Relaxed structures from a DFT study of these cases:
- tricarbonyl(trimethylenemethane)ruthenium adsorbed on a full inhibitor layer of methanethiol (bound by MeSH → CH3S* + ½ H2; 6.1 per nm²) on bare Cu(111)
- the reaction [CH3S]* + Ru(tmm)(CO)3 → [CH3S]Ru(tmm)(CO)2* + CO (Ru(tmm)(CO)3 = tricarbonyl(trimethylenemethane)ruthenium) at a full inhibitor layer of methanethiol (bound by MeSH → CH3S* + ½ H2; 6.1 per nm²) on bare Cu(111)
- tricarbonyl(trimethylenemethane)ruthenium adsorbed on a full inhibitor layer of methanethiol (bound by MeSH → CH3S* + ½ H2; 6.1 per nm²), less one molecule per cell, on bare Cu(111)
- the reaction [CH3S]* + Ru(tmm)(CO)3 → [CH3S]Ru(tmm)(CO)2* + CO (Ru(tmm)(CO)3 = tricarbonyl(trimethylenemethane)ruthenium) at a full inhibitor layer of methanethiol (bound by MeSH → CH3S* + ½ H2; 6.1 per nm²), less one molecule per cell, on bare Cu(111)
- the reaction Ru(tmm)(CO)3 → Ru(tmm)(CO)2* + CO* (Ru(tmm)(CO)3 = tricarbonyl(trimethylenemethane)ruthenium) at a full inhibitor layer of methanethiol (bound by MeSH → CH3S* + ½ H2; 6.1 per nm²), less one molecule per cell, on bare Cu(111)

They can include metastable forms and reference structures, such as a clean host or a free molecule. Learned potentials proposed many of the starting structures, and made any amorphous part.

A slab (C15Cu108H30O3RuS8), relaxed in r2SCAN+rVV10 with the first 54 atoms held:
165
Lattice="13.0813 0 0 -6.5407 11.3288 0 0 0 27.5" pbc="T T F"
Cu 2.907 0 6
Cu 7.267 0 6
Cu 11.628 0 6
Cu 0.727 1.259 6
Cu 5.087 1.259 6
Cu 9.448 1.259 6
Cu -1.454 2.518 6
Cu 2.907 2.518 6
Cu 7.267 2.518 6
Cu 0.727 3.776 6
Cu 5.087 3.776 6
Cu 9.448 3.776 6
Cu -1.454 5.035 6
Cu 2.907 5.035 6
Cu 7.267 5.035 6
Cu -3.634 6.294 6
Cu 0.727 6.294 6
Cu 5.087 6.294 6
Cu -1.454 7.553 6
Cu 2.907 7.553 6
Cu 7.267 7.553 6
Cu -3.634 8.811 6
Cu 0.727 8.811 6
Cu 5.087 8.811 6
Cu -5.814 10.07 6
Cu -1.453 10.07 6
Cu 2.907 10.07 6
Cu 1.454 0 8.055
Cu 5.814 0 8.055
Cu 10.174 0 8.055
Cu -0.727 1.259 8.055
Cu 3.634 1.259 8.055
Cu 7.994 1.259 8.055
Cu 1.454 2.518 8.055
Cu 5.814 2.518 8.055
Cu 10.174 2.518 8.055
Cu -0.727 3.776 8.055
Cu 3.634 3.776 8.055
Cu 7.994 3.776 8.055
Cu -2.907 5.035 8.055
Cu 1.454 5.035 8.055
Cu 5.814 5.035 8.055
Cu -0.727 6.294 8.055
Cu 3.634 6.294 8.055
Cu 7.994 6.294 8.055
Cu -2.907 7.553 8.055
Cu 1.454 7.553 8.055
Cu 5.814 7.553 8.055
Cu -5.087 8.811 8.055
Cu -0.727 8.811 8.055
Cu 3.634 8.811 8.055
Cu -2.907 10.07 8.055
Cu 1.454 10.07 8.055
Cu 5.814 10.07 8.055
Cu 2.194 1.239 10.081
Cu 6.514 1.248 10.113
Cu 10.886 1.241 10.069
Cu 0.016 2.512 10.088
Cu 4.36 2.482 10.122
Cu 8.71 2.498 10.105
Cu 2.154 3.774 10.104
Cu 6.522 3.771 10.093
Cu 10.888 3.786 10.107
Cu -0.014 5.014 10.116
Cu 4.366 5.037 10.108
Cu 8.707 5.028 10.1
Cu -2.184 6.268 10.144
Cu 2.176 6.285 10.088
Cu 6.536 6.272 10.145
Cu -0.01 7.542 10.102
Cu 4.344 7.534 10.096
Cu 8.7 7.527 10.118
Cu -2.185 8.799 10.103
Cu 2.184 8.821 10.064
Cu 6.562 8.805 10.108
Cu -4.346 10.043 10.119
Cu 4.343 10.048 10.116
Cu -0.004 10.055 10.109
Cu 2.175 11.309 10.12
Cu 6.54 11.305 10.073
Cu 4.354 0.002 10.162
Cu -1.434 2.489 12.033
Cu 7.299 0.038 12.118
Cu 0.711 1.262 12.077
Cu 9.447 1.294 12.14
Cu 2.818 2.53 12.092
Cu 7.224 2.492 12.099
Cu 5.061 3.804 12.11
Cu 9.528 3.77 12.133
Cu 2.877 5.047 12.115
Cu 0.756 6.287 12.106
Cu 2.885 7.539 12.143
Cu -3.657 8.789 12.141
Cu 0.735 8.81 12.134
Cu 5.083 8.794 12.085
Cu -1.515 10.027 12.148
Cu 5.143 11.317 12.082
Cu 2.885 0.033 12.173
Cu -1.43 5.04 12.24
Cu 7.242 5.013 12.174
Cu 9.385 6.228 12.154
Cu 5.014 6.299 12.22
Cu -1.346 7.553 12.156
Cu 7.245 7.562 12.198
Cu 7.232 10.065 12.168
Cu 0.72 3.767 12.266
Cu 2.897 10.033 12.265
Cu 5.079 1.27 12.406
C 2.074 8.594 13.579
S -2.904 7.477 13.829
S 10.171 0.12 13.909
S 4.206 2.886 13.939
S 8.155 3.778 13.885
S -0.623 10.989 13.936
S -4.763 10.715 14.029
S 6.12 6.985 14.076
S -0.374 4.413 14.213
H 11.608 2.237 14.264
H 1.082 1.653 14.609
O 2.065 8.674 14.747
H 2.793 5.104 14.793
H 4.506 8.691 14.783
C 0.941 0.662 15.043
C -1.314 3.049 14.973
H -0.121 0.429 15.099
C 5.487 8.36 15.116
H 6.194 9.188 15.065
H 8.158 0.053 15.239
H 4.059 0.316 15.331
H 10.804 3.431 15.305
H 5.178 4.599 15.333
H 9.495 5.199 15.297
H 6.082 3.063 15.43
C 5.092 3.516 15.417
C 8.54 4.694 15.43
C 5.108 0.096 15.522
C 9.203 0.271 15.456
C -3.507 7.949 15.491
H 8.486 7.888 15.477
H 7.75 5.422 15.608
H 2.94 6.732 15.645
C 2.557 5.722 15.653
H -3.181 8.966 15.692
H 9.319 1.292 15.819
H -0.744 2.686 15.826
H 5.613 0.961 15.944
H 1.384 0.635 16.04
H 1.928 3.159 16.017
C -0.163 7.343 16.015
H 5.419 7.981 16.136
O -0.48 8.451 16.062
H 8.596 3.974 16.245
Ru 0.388 5.567 16.247
H -3.081 7.257 16.215
H -1.318 10.565 16.177
H 3.057 10.885 16.175
H 4.512 3.243 16.297
C 1.681 3.808 16.85
C 2.298 5.092 16.905
C -1.145 5.153 17.245
H 1.383 3.327 17.774
O -2.053 4.918 17.92
C 1.758 5.971 17.908
H 2.108 6.996 17.94
H 1.445 5.549 18.856

A slab (C14Cu108H30O2RuS8), relaxed in r2SCAN+rVV10 with the first 54 atoms held:
163
Lattice="13.0813 0 0 -6.5407 11.3288 0 0 0 27.5" pbc="T T F"
Cu 2.907 0 6
Cu 7.267 0 6
Cu 11.628 0 6
Cu 0.727 1.259 6
Cu 5.087 1.259 6
Cu 9.448 1.259 6
Cu -1.454 2.518 6
Cu 2.907 2.518 6
Cu 7.267 2.518 6
Cu 0.727 3.776 6
Cu 5.087 3.776 6
Cu 9.448 3.776 6
Cu -1.454 5.035 6
Cu 2.907 5.035 6
Cu 7.267 5.035 6
Cu -3.634 6.294 6
Cu 0.727 6.294 6
Cu 5.087 6.294 6
Cu -1.454 7.553 6
Cu 2.907 7.553 6
Cu 7.267 7.553 6
Cu -3.634 8.811 6
Cu 0.727 8.811 6
Cu 5.087 8.811 6
Cu -5.814 10.07 6
Cu -1.453 10.07 6
Cu 2.907 10.07 6
Cu 1.454 0 8.055
Cu 5.814 0 8.055
Cu 10.174 0 8.055
Cu -0.727 1.259 8.055
Cu 3.634 1.259 8.055
Cu 7.994 1.259 8.055
Cu 1.454 2.518 8.055
Cu 5.814 2.518 8.055
Cu 10.174 2.518 8.055
Cu -0.727 3.776 8.055
Cu 3.634 3.776 8.055
Cu 7.994 3.776 8.055
Cu -2.907 5.035 8.055
Cu 1.454 5.035 8.055
Cu 5.814 5.035 8.055
Cu -0.727 6.294 8.055
Cu 3.634 6.294 8.055
Cu 7.994 6.294 8.055
Cu -2.907 7.553 8.055
Cu 1.454 7.553 8.055
Cu 5.814 7.553 8.055
Cu -5.087 8.811 8.055
Cu -0.727 8.811 8.055
Cu 3.634 8.811 8.055
Cu -2.907 10.07 8.055
Cu 1.454 10.07 8.055
Cu 5.814 10.07 8.055
Cu 10.891 1.241 10.08
Cu 2.202 1.252 10.094
Cu 6.548 1.258 10.13
Cu 0.003 2.517 10.087
Cu 4.35 2.491 10.087
Cu 8.716 2.482 10.124
Cu 6.514 3.747 10.09
Cu 2.141 3.762 10.108
Cu 10.872 3.787 10.121
Cu -0.024 5.018 10.118
Cu 4.363 5.023 10.109
Cu 8.713 5.021 10.097
Cu -2.181 6.278 10.143
Cu 2.17 6.274 10.061
Cu 6.532 6.298 10.108
Cu -0.018 7.547 10.106
Cu 4.359 7.544 10.081
Cu 8.711 7.543 10.106
Cu -2.175 8.811 10.111
Cu 2.179 8.815 10.1
Cu 6.555 8.82 10.125
Cu -4.345 10.048 10.12
Cu 4.373 10.047 10.122
Cu 0.002 10.059 10.094
Cu -2.184 11.32 10.141
Cu 2.179 11.316 10.112
Cu 6.549 11.311 10.081
Cu 11.637 2.494 12.043
Cu 7.299 0.026 12.141
Cu 11.734 0.002 12.107
Cu 0.736 1.286 12.07
Cu 2.836 2.582 12.14
Cu 5.03 3.765 12.149
Cu 2.848 5.046 12.082
Cu 7.199 5.015 12.068
Cu 9.359 6.198 12.14
Cu 0.744 6.295 12.107
Cu 2.881 7.509 12.079
Cu -3.613 8.802 12.144
Cu 0.762 8.757 12.147
Cu 2.892 9.952 12.15
Cu 2.921 0.039 12.18
Cu 9.476 1.227 12.173
Cu 5.114 1.271 12.18
Cu 7.236 2.552 12.196
Cu 9.456 3.741 12.168
Cu -1.475 5.031 12.239
Cu 4.987 6.236 12.177
Cu -1.36 7.554 12.162
Cu 7.299 7.568 12.162
Cu 5.096 8.752 12.161
Cu -5.807 10.08 12.183
Cu -1.464 10.077 12.167
Cu 0.695 3.778 12.27
S -2.961 7.428 13.825
S 3.705 11.15 13.834
S 4.213 2.436 13.947
S -0.068 10.292 13.916
S 5.929 7.305 13.956
S 8.448 3.031 14.064
S -4.681 10.673 14.051
S -0.438 4.394 14.211
H 11.584 2.197 14.341
H 1.143 1.633 14.539
H 2.672 5.406 14.458
H 7.553 5.204 14.801
C 1.062 0.666 15.038
C -1.271 3.001 15.044
H 4.913 4.556 14.96
C 8.319 4.512 15.148
H 9.287 5.01 15.14
H 0.013 0.412 15.183
H 6.073 3.225 15.235
C 5.022 3.501 15.21
H 4.355 8.708 15.169
H 6.023 9.346 15.239
H 6.462 0.954 15.282
C 2.456 6.011 15.336
H 2.736 7.056 15.269
C 5.404 8.45 15.294
H 4.911 0.067 15.397
H 8.323 7.673 15.393
C -0.546 11.304 15.373
H 10.884 3.362 15.486
C -3.675 7.754 15.477
C 3.016 11.231 15.53
H 2.244 10.467 15.612
H 9.135 0.896 15.678
H -0.603 2.639 15.825
H 2.103 3.4 15.757
H -3.383 8.756 15.778
H 1.576 0.715 15.999
C -0.356 7.365 16.091
H 4.54 3.292 16.164
H 8.084 4.167 16.156
Ru 0.39 5.646 16.159
H -3.274 7.013 16.168
H 5.559 7.931 16.24
H 3.825 11.043 16.235
O -0.759 8.426 16.305
H -0.189 10.777 16.254
C 1.895 4.032 16.613
C 2.393 5.371 16.609
C -0.977 5.071 17.307
H 1.747 3.534 17.564
C 1.882 6.197 17.669
H 2.133 7.251 17.673
O -1.781 4.739 18.066
H 1.713 5.751 18.642
